Relaxed structures: WAl3

The amount of Zr in WAl3 was varied, by putting it in place of one W atom (11-fold site) in cells of 64, 32 and 16 atoms. In each cell the atoms and the lattice relaxed.

WAl3 (C2/m), relaxed in r2SCAN (our DFT code):
{"group": "C2/m", "cell": {"a": 16.346, "b": 3.61, "c": 8.3, "beta": 102.12}, "sites": [["Al", "4i", 0.0603, 0.5, 0.9148], ["Al", "4i", 0.0642, 0, 0.6767], ["Al", "4i", 0.067, 0.5, 0.4211], ["Al", "4i", 0.1876, 0, 0.9704], ["Al", "4i", 0.1883, 0.5, 0.2193], ["Al", "4i", 0.189, 0, 0.4787], ["W", "4i", 0.0734, 0, 0.1779], ["W", "4i", 0.1936, 0.5, 0.7272]]}

WAl3 (C2/m), relaxed in PBEsol (our DFT code):
{"group": "C2/m", "cell": {"a": 16.333, "b": 3.606, "c": 8.3, "beta": 102.09}, "sites": [["Al", "4i", 0.0603, 0.5, 0.9154], ["Al", "4i", 0.0643, 0, 0.678], ["Al", "4i", 0.0671, 0.5, 0.4216], ["Al", "4i", 0.1878, 0, 0.9709], ["Al", "4i", 0.1883, 0.5, 0.2198], ["Al", "4i", 0.1889, 0, 0.4787], ["W", "4i", 0.0731, 0, 0.1779], ["W", "4i", 0.1936, 0.5, 0.7274]]}

WAl3 (C2/m), relaxed in optB88-vdW (VASP):
{"group": "C2/m", "cell": {"a": 16.415, "b": 3.633, "c": 8.363, "beta": 101.67}, "sites": [["Al", "4i", 0.0607, 0.5, 0.9173], ["Al", "4i", 0.065, 0, 0.6821], ["Al", "4i", 0.0669, 0.5, 0.4243], ["Al", "4i", 0.1881, 0, 0.9719], ["Al", "4i", 0.1881, 0.5, 0.2206], ["Al", "4i", 0.1889, 0, 0.48], ["W", "4i", 0.0733, 0, 0.18], ["W", "4i", 0.1939, 0.5, 0.7283]]}

WAl3 (C2/m), relaxed in HSE06 (our DFT code):
{"group": "C2/m", "cell": {"a": 16.328, "b": 3.604, "c": 8.316, "beta": 101.72}, "sites": [["Al", "4i", 0.0604, 0.5, 0.9165], ["Al", "4i", 0.0655, 0, 0.6811], ["Al", "4i", 0.0668, 0.5, 0.4225], ["Al", "4i", 0.1878, 0.5, 0.2201], ["Al", "4i", 0.188, 0, 0.9711], ["Al", "4i", 0.189, 0, 0.4801], ["W", "4i", 0.0735, 0, 0.1792], ["W", "4i", 0.1945, 0.5, 0.7281]]}

WAl3 (C2/m), relaxed in HISS+SOC (our DFT code):
{"group": "C2/m", "cell": {"a": 16.276, "b": 3.595, "c": 8.28, "beta": 101.72}, "sites": [["Al", "4i", 0.0604, 0.5, 0.9161], ["Al", "4i", 0.0655, 0, 0.6806], ["Al", "4i", 0.0668, 0.5, 0.4223], ["Al", "4i", 0.1878, 0.5, 0.2198], ["Al", "4i", 0.188, 0, 0.9709], ["Al", "4i", 0.1891, 0, 0.48], ["W", "4i", 0.0735, 0, 0.1788], ["W", "4i", 0.1946, 0.5, 0.728]]}

Zr substituting for W (11-fold site) in WAl3 (C2/m), 6.25% Zr, relaxed in r2SCAN (our DFT code):
64
Lattice="-8.1839 5.4601 -0.0383 -6.3719 -1.8205 -8.141 -1.8121 -7.2798 8.102" pbc="T T T"
Zr -5.607 -1.819 -6.794
Al -11.875 1.806 -6.385
W -10.051 0.005 -5.941
Al -8.069 -1.826 -5.491
Al -6.053 -3.688 -4.707
Al -6.056 0.049 -4.707
Al -12.321 -0.007 -4.285
Al -4.142 -1.813 -4.248
Al -10.413 -1.824 -3.931
Al -10.42 1.83 -3.933
Al -8.528 -3.66 -3.46
Al -8.53 0.019 -3.463
Al -6.543 -5.434 -2.685
Al -6.527 -1.817 -2.681
Al -6.539 1.791 -2.679
W -12.698 -1.816 -2.274
W -12.69 1.817 -2.265
W -4.496 0.004 -2.217
Al -10.859 -3.632 -1.836
Al -10.862 -0.006 -1.835
Al -10.852 3.638 -1.831
W -9.067 -5.445 -1.489
W -9.05 -1.818 -1.5
W -9.064 1.805 -1.494
Al -7.044 -7.169 -0.764
Al -7.035 3.528 -0.76
Al -7.034 -3.636 -0.734
Al -7.031 -0.003 -0.732
Al -5.05 -5.45 -0.265
Al -13.188 -3.63 -0.314
Al -5.05 -1.821 -0.265
Al -5.036 1.801 -0.26
Al -11.322 -5.448 0.188
Al -11.3 -1.806 0.187
Al -3.1 -0.007 0.249
Al -11.325 1.801 0.182
Al -9.325 -3.634 0.645
Al -9.319 0.001 0.647
Al -9.373 -7.177 0.657
Al -9.37 3.53 0.653
W -7.311 -5.433 1.404
W -7.306 -1.822 1.402
W -7.306 1.794 1.403
Al -5.504 -7.257 1.758
Al -5.501 -3.639 1.754
Al -5.5 -0.01 1.751
W -3.666 -5.463 2.2
W -11.858 -3.626 2.153
W -3.68 -1.836 2.2
Al -9.826 -5.42 2.603
Al -9.826 -1.817 2.568
Al -9.818 1.784 2.609
Al -7.845 -3.631 3.386
Al -7.842 -0.01 3.385
Al -5.95 -5.455 3.863
Al -5.954 -1.824 3.856
Al -4.044 -3.648 4.214
Al -12.217 -1.818 4.183
Al -10.322 -3.641 4.652
Al -10.319 0.002 4.658
Al -8.341 -1.822 5.509
W -6.321 -3.645 5.87
Al -4.478 -5.461 6.315
W -2.64 -7.283 6.688

Zr substituting for W (11-fold site) in WAl3 (C2/m), 6.25% Zr, relaxed in PBEsol (our DFT code):
64
Lattice="-8.187 5.441 -0.0399 -6.3759 -1.8143 -8.1524 -1.8114 -7.2546 8.1117" pbc="T T T"
Zr -5.584 -1.813 -6.781
Al -11.869 1.799 -6.395
W -10.051 0.003 -5.952
Al -8.068 -1.82 -5.527
Al -6.054 -3.669 -4.705
Al -6.055 0.041 -4.705
Al -12.327 -0.006 -4.292
Al -4.145 -1.808 -4.25
Al -10.417 -1.818 -3.941
Al -10.422 1.823 -3.939
Al -8.533 -3.647 -3.469
Al -8.535 0.017 -3.472
Al -6.548 -5.421 -2.673
Al -6.533 -1.812 -2.667
Al -6.547 1.791 -2.668
W -12.707 -1.809 -2.282
W -12.701 1.809 -2.268
W -4.508 0.004 -2.223
Al -10.868 -3.62 -1.84
Al -10.866 -0.006 -1.842
Al -10.863 3.625 -1.837
W -9.068 -5.428 -1.494
W -9.049 -1.813 -1.504
W -9.065 1.801 -1.497
Al -7.047 -7.165 -0.756
Al -7.04 3.538 -0.753
Al -7.041 -3.628 -0.728
Al -7.04 0 -0.727
Al -5.051 -5.434 -0.265
Al -13.203 -3.618 -0.312
Al -5.055 -1.815 -0.262
Al -5.043 1.798 -0.261
Al -11.323 -5.43 0.183
Al -11.304 -1.804 0.182
Al -3.113 -0.007 0.237
Al -11.327 1.798 0.178
Al -9.37 -7.175 0.646
Al -9.326 -3.624 0.639
Al -9.322 0.002 0.64
Al -9.367 3.541 0.643
W -7.317 -5.422 1.406
W -7.314 -1.816 1.403
W -7.313 1.795 1.405
Al -5.493 -7.231 1.759
Al -5.502 -3.63 1.757
Al -5.504 -0.008 1.752
W -3.658 -5.443 2.201
W -11.853 -3.615 2.158
W -3.682 -1.829 2.199
Al -9.824 -5.411 2.59
Al -9.824 -1.812 2.559
Al -9.82 1.789 2.593
Al -7.846 -3.623 3.391
Al -7.844 -0.005 3.39
Al -5.952 -5.438 3.867
Al -5.956 -1.817 3.859
Al -4.044 -3.635 4.217
Al -12.22 -1.812 4.185
Al -10.328 -3.626 4.653
Al -10.325 0 4.657
Al -8.349 -1.815 5.518
W -6.328 -3.633 5.874
Al -4.486 -5.441 6.322
W -2.656 -7.258 6.685

Zr substituting for W (11-fold site) in WAl3 (C2/m), 6.25% Zr, relaxed in HSE06 (our DFT code):
64
Lattice="-8.1721 5.4575 -0.0604 -6.3844 -1.8194 -8.1815 -1.7876 -7.2762 8.1205" pbc="T T T"
Zr -5.637 -1.82 -6.833
Al -11.897 1.804 -6.422
W -10.066 0.005 -5.991
Al -8.087 -1.826 -5.546
Al -6.065 -3.687 -4.736
Al -6.068 0.05 -4.74
Al -4.155 -1.812 -4.269
Al -12.32 -0.008 -4.321
Al -10.406 -1.822 -3.978
Al -10.414 1.83 -3.982
Al -8.52 -3.66 -3.507
Al -8.522 0.022 -3.509
Al -6.531 -5.419 -2.688
Al -6.513 -1.813 -2.674
Al -6.523 1.776 -2.681
W -12.674 -1.817 -2.303
W -12.665 1.818 -2.3
W -4.474 0.003 -2.222
Al -10.835 -3.629 -1.883
Al -10.845 -0.004 -1.876
Al -10.825 3.636 -1.875
W -9.057 -5.44 -1.527
W -9.04 -1.815 -1.54
W -9.053 1.802 -1.531
Al -7.043 -7.146 -0.779
Al -7.033 3.506 -0.774
Al -7.025 -3.629 -0.742
Al -7.021 -0.006 -0.737
Al -5.04 -5.445 -0.273
Al -13.14 -3.628 -0.345
Al -5.032 -1.821 -0.274
Al -5.022 1.799 -0.267
Al -11.316 1.799 0.147
Al -11.31 -5.451 0.154
Al -11.29 -1.798 0.153
Al -3.1 -0.007 0.244
Al -9.352 -7.161 0.626
Al -9.309 -3.629 0.607
Al -9.301 0.001 0.612
Al -9.351 3.511 0.622
W -7.299 -5.421 1.392
W -7.294 -1.82 1.399
W -7.294 1.783 1.393
Al -5.515 -7.254 1.76
Al -5.497 -3.634 1.751
Al -5.496 -0.013 1.754
W -11.852 -3.625 2.112
W -3.673 -5.46 2.19
W -3.679 -1.835 2.191
Al -9.821 -1.817 2.517
Al -9.816 -5.407 2.558
Al -9.806 1.774 2.566
Al -7.832 -3.629 3.385
Al -7.827 -0.012 3.386
Al -5.936 -5.452 3.868
Al -5.941 -1.824 3.862
Al -4.024 -3.646 4.206
Al -12.185 -1.819 4.15
Al -10.286 -3.643 4.628
Al -10.284 0.005 4.632
Al -8.296 -1.822 5.545
W -6.283 -3.643 5.882
Al -4.438 -5.46 6.312
W -10.767 -1.821 6.632

Zr substituting for W (11-fold site) in WAl3 (C2/m), 12.5% Zr, relaxed in r2SCAN (our DFT code):
32
Lattice="0.0005 7.3223 0.0002 1.8277 -0.0001 -8.1187 -8.2035 -1.8311 -0.0273" pbc="T T T"
Al -1.27 0.006 -7.867
Al -1.335 3.654 -7.895
Al 0.637 1.938 -7.427
Al 0.635 5.384 -7.431
Zr -5.606 5.49 -6.797
W -5.503 1.831 -6.707
Al -3.686 0.016 -6.345
Al -3.684 3.644 -6.348
W -1.86 1.832 -5.908
W -1.871 5.488 -5.914
Al 0.121 -0.004 -5.465
Al 0.185 3.665 -5.438
Al -6.051 0.039 -4.693
Al -6.052 3.622 -4.689
Al -4.132 1.829 -4.238
Al -4.144 5.494 -4.246
Al -2.223 -0.004 -3.885
Al -2.241 3.663 -3.893
Al -0.334 1.854 -3.42
Al -0.333 5.467 -3.422
Al -6.55 1.828 -2.705
Al -6.523 5.492 -2.608
W -4.502 0.008 -2.217
W -4.508 3.653 -2.222
Al -2.667 1.824 -1.794
Al -2.665 5.498 -1.803
W -0.889 3.661 -1.463
W -0.814 0 -1.439
Al -7.05 0.107 -0.763
Al -7.044 3.552 -0.764
Al -5.039 1.82 -0.257
Al -5.006 5.504 -0.268

Zr substituting for W (11-fold site) in WAl3 (C2/m), 12.5% Zr, relaxed in PBEsol (our DFT code):
32
Lattice="0.0003 7.298 0.0001 1.8265 -0.0001 -8.1254 -8.206 -1.8248 -0.029" pbc="T T T"
Al -1.28 0.005 -7.882
Al -1.334 3.643 -7.904
Al 0.641 1.919 -7.441
Al 0.639 5.379 -7.446
Zr -5.595 5.472 -6.794
W -5.51 1.826 -6.713
Al -3.683 0.019 -6.351
Al -3.681 3.63 -6.353
W -1.854 1.827 -5.915
W -1.869 5.47 -5.919
Al 0.124 -0.004 -5.489
Al 0.186 3.654 -5.459
Al -6.051 0.036 -4.696
Al -6.052 3.613 -4.693
Al -4.134 1.823 -4.243
Al -4.146 5.475 -4.25
Al -2.224 -0.003 -3.89
Al -2.24 3.651 -3.896
Al -0.336 1.844 -3.424
Al -0.336 5.453 -3.426
Al -6.556 1.823 -2.694
Al -6.53 5.474 -2.599
W -4.513 0.009 -2.223
W -4.516 3.64 -2.226
Al -2.671 1.817 -1.798
Al -2.672 5.481 -1.805
W -0.888 3.649 -1.465
W -0.822 -0.001 -1.443
Al -7.056 0.098 -0.755
Al -7.05 3.55 -0.757
Al -5.043 1.815 -0.257
Al -5.014 5.485 -0.265

Zr substituting for W (11-fold site) in WAl3 (C2/m), 12.5% Zr, relaxed in HSE06 (our DFT code):
32
Lattice="0.0008 7.3155 0.0008 1.8106 -0.0007 -8.1387 -8.1959 -1.8298 -0.0431" pbc="T T T"
Al -1.292 0.01 -7.891
Al -1.351 3.646 -7.921
Al 0.627 1.942 -7.454
Al 0.624 5.372 -7.461
Zr -5.623 5.485 -6.823
W -5.509 1.828 -6.736
Al -3.708 0.013 -6.361
Al -3.704 3.643 -6.365
W -1.884 1.83 -5.934
W -1.893 5.483 -5.943
Al 0.096 -0.006 -5.51
Al 0.169 3.663 -5.476
Al -6.059 0.039 -4.715
Al -6.059 3.617 -4.71
Al -4.154 5.488 -4.26
Al -4.138 1.827 -4.249
Al -2.226 -0.005 -3.911
Al -2.246 3.66 -3.917
Al -0.335 1.855 -3.442
Al -0.334 5.458 -3.443
Al -6.541 1.825 -2.708
Al -6.506 5.488 -2.583
W -4.486 0.006 -2.22
W -4.498 3.65 -2.228
Al -2.659 1.822 -1.81
Al -2.654 5.493 -1.821
W -0.806 0 -1.454
W -0.894 3.656 -1.475
Al -7.053 0.118 -0.769
Al -7.046 3.538 -0.77
Al -5.032 1.819 -0.262
Al -4.979 5.498 -0.273

Zr substituting for W (11-fold site) in WAl3 (C2/m), 25% Zr, relaxed in r2SCAN (our DFT code):
16
Lattice="0 3.6691 0 -1.8639 0 8.193 8.2882 -1.8345 0.0102" pbc="T T T"
Al 5.11 1.835 0.26
Al 7.018 0 0.68
Zr 0.791 0 1.384
Al 2.742 1.835 1.821
W 4.531 0 2.252
Al 6.546 1.835 2.71
Al 0.32 1.835 3.556
Al 2.272 0 3.957
Al 4.182 1.835 4.297
Al 6.097 0 4.752
Al -0.148 0 5.532
W 1.902 1.835 5.981
Al 3.754 0 6.386
W 5.585 1.835 6.731
Al -0.68 1.835 7.393
Al 1.375 0 7.931

Zr substituting for W (11-fold site) in WAl3 (C2/m), 25% Zr, relaxed in PBEsol (our DFT code):
16
Lattice="0 3.6506 0 -1.858 0 8.2058 8.2924 -1.8253 0.0171" pbc="T T T"
Al 5.112 1.825 0.258
Al 7.036 0 0.676
Zr 0.806 0 1.397
Al 2.751 1.825 1.828
W 4.542 0 2.258
Al 6.556 1.825 2.698
Al 0.325 1.825 3.562
Al 2.276 0 3.967
Al 4.189 1.825 4.306
Al 6.101 0 4.765
Al -0.149 0 5.561
W 1.898 1.825 5.991
Al 3.753 0 6.4
W 5.586 1.825 6.743
Al -0.683 1.825 7.422
Al 1.375 0 7.951

Zr substituting for W (11-fold site) in WAl3 (C2/m), 25% Zr, relaxed in optB88-vdW (VASP):
16
Lattice="0 3.669 0 -1.8402 0 8.2976 8.3515 -1.8345 0.0486" pbc="T T T"
Al 5.145 1.834 0.27
Al 7.09 0 0.684
Zr 0.819 0 1.443
Al 2.779 1.834 1.87
W 4.575 0 2.293
Al 6.602 1.834 2.71
Al 0.34 1.834 3.645
Al 2.306 0 4.039
Al 4.242 1.834 4.363
Al 6.172 0 4.819
Al -0.126 0 5.67
W 1.938 1.834 6.08
Al 3.808 0 6.484
W 5.65 1.834 6.816
Al -0.666 1.834 7.524
Al 1.417 0 8.059

Zr substituting for W (11-fold site) in WAl3 (C2/m), 25% Zr, relaxed in HSE06 (our DFT code):
16
Lattice="0 3.6444 0 -1.8441 0 8.2462 8.303 -1.8222 0.0336" pbc="T T T"
Al 5.112 1.822 0.273
Al 7.043 0 0.679
Zr 0.801 0 1.415
Al 2.751 1.822 1.851
W 4.535 0 2.272
Al 6.552 1.822 2.703
Al 0.329 1.822 3.606
Al 2.286 0 4.005
Al 4.207 1.822 4.326
Al 6.131 0 4.792
Al -0.121 0 5.613
W 1.934 1.822 6.037
Al 3.782 0 6.436
W 5.607 1.822 6.777
Al -0.681 1.822 7.459
Al 1.404 0 7.995

Zr substituting for W (11-fold site) in WAl3 (C2/m), 25% Zr, relaxed in HISS+SOC (our DFT code):
16
Lattice="0 3.6508 0 -1.843 0 8.1935 8.2605 -1.8254 0.025" pbc="T T T"
Al 5.086 1.825 0.271
Al 7 0 0.68
Zr 0.787 0 1.395
Al 2.727 1.825 1.834
W 4.506 0 2.254
Al 6.514 1.825 2.693
Al 0.325 1.825 3.57
Al 2.268 0 3.974
Al 4.177 1.825 4.295
Al 6.092 0 4.756
Al -0.123 0 5.564
W 1.922 1.825 5.998
Al 3.76 0 6.392
W 5.577 1.825 6.731
Al -0.675 1.825 7.404
Al 1.396 0 7.939
